Relaxed structures: P63/mmc InGaO3(0001) on P63/mmc WSe2(0001)

2 cells of InGaO3(0001) on 2 of WSe2(0001), with [2-1-10] along [11-20]; the film is strained by −0.7% and −0.7% in the plane and +0.7% along its normal. The learned potential PET-MAD placed the film on the substrate, for up to three pairs of terminations. DFT then relaxed up to 6 Å on each side of the interface, with the rest of the substrate held and the rest of the film rigid, and the same atoms of each slab alone.

The interface (6 Ga, 6 In, 18 O, 16 Se and 8 W atoms), relaxed in r2SCAN+rVV10:
54
Lattice="3.2993 0 0 0 5.7146 0 0 0 60.48" pbc="T T F"
Se 1.656 0.946 7.834
Se 0.006 3.803 7.834
W 0.004 1.898 9.497
W 1.653 4.755 9.497
Se 1.653 0.945 11.158
Se 0.004 3.803 11.158
Se 0 1.905 14.474
Se 1.65 4.762 14.474
W 1.65 0.952 16.14
W 0 3.81 16.14
Se 0 1.905 17.806
Se 1.65 4.762 17.806
Se 1.65 0.952 21.015
Se 0 3.81 21.015
W 0 1.905 22.681
W 1.65 4.762 22.681
Se 1.65 0.952 24.348
Se 0 3.81 24.348
Se 3.208 2.011 27.649
Se 1.559 4.86 27.655
W 1.557 1.056 29.312
W 3.208 3.912 29.324
Se 3.206 1.999 30.974
Se 1.558 4.874 30.985
O 1.522 2.946 33.584
Ga 3.174 2.991 34.344
O 2.427 4.356 35.744
O 0.376 1.779 35.849
In 0.587 5.479 36.749
In 2.122 2.611 37.09
O 2.159 0.637 37.93
O 0.524 3.617 38.017
Ga 2.164 0.698 39.941
O 2.164 2.603 39.941
Ga 0.515 3.555 39.941
O 0.514 5.46 39.941
O 2.165 0.699 41.905
O 0.516 3.557 41.905
In 2.166 2.605 42.97
In 0.516 5.462 42.97
O 0.516 1.652 44.034
O 2.166 4.51 44.034
Ga 0.515 1.652 45.998
O 2.165 2.605 45.998
Ga 2.165 4.51 45.998
O 0.515 5.463 45.998
O 2.162 4.517 47.92
O 0.513 1.643 48
In 0.513 5.428 48.937
In 2.163 2.651 49.103
O 2.162 0.645 50.143
O 0.514 3.609 50.067
Ga 2.159 0.22 51.915
O 0.51 0.14 52.629

The strained slab of P63/mmc InGaO3(0001) alone (6 Ga, 6 In and 18 O atoms), relaxed in r2SCAN+rVV10:
30
Lattice="3.2993 0 0 0 5.7146 0 0 0 33.6" pbc="T T F"
O 2.149 2.276 7.167
Ga 0.499 2.205 7.875
O 0.501 1.719 9.628
O 2.151 4.463 9.695
In 0.501 5.429 10.662
In 2.151 2.65 10.841
O 2.151 0.72 11.77
O 0.501 3.566 11.851
Ga 2.153 0.718 13.772
O 2.152 2.623 13.771
Ga 0.503 3.575 13.772
O 0.503 5.48 13.771
O 2.154 0.719 15.735
O 0.504 3.576 15.735
In 2.154 2.624 16.8
In 0.504 5.482 16.8
O 0.505 1.672 17.864
O 2.154 4.529 17.864
Ga 0.503 1.672 19.828
O 2.153 2.625 19.828
Ga 2.153 4.529 19.828
O 0.504 5.482 19.828
O 0.501 1.663 21.83
O 2.151 4.537 21.751
In 0.501 5.447 22.767
In 2.151 2.67 22.933
O 0.502 3.629 23.897
O 2.15 0.665 23.973
Ga 2.147 0.239 25.746
O 0.498 0.16 26.46
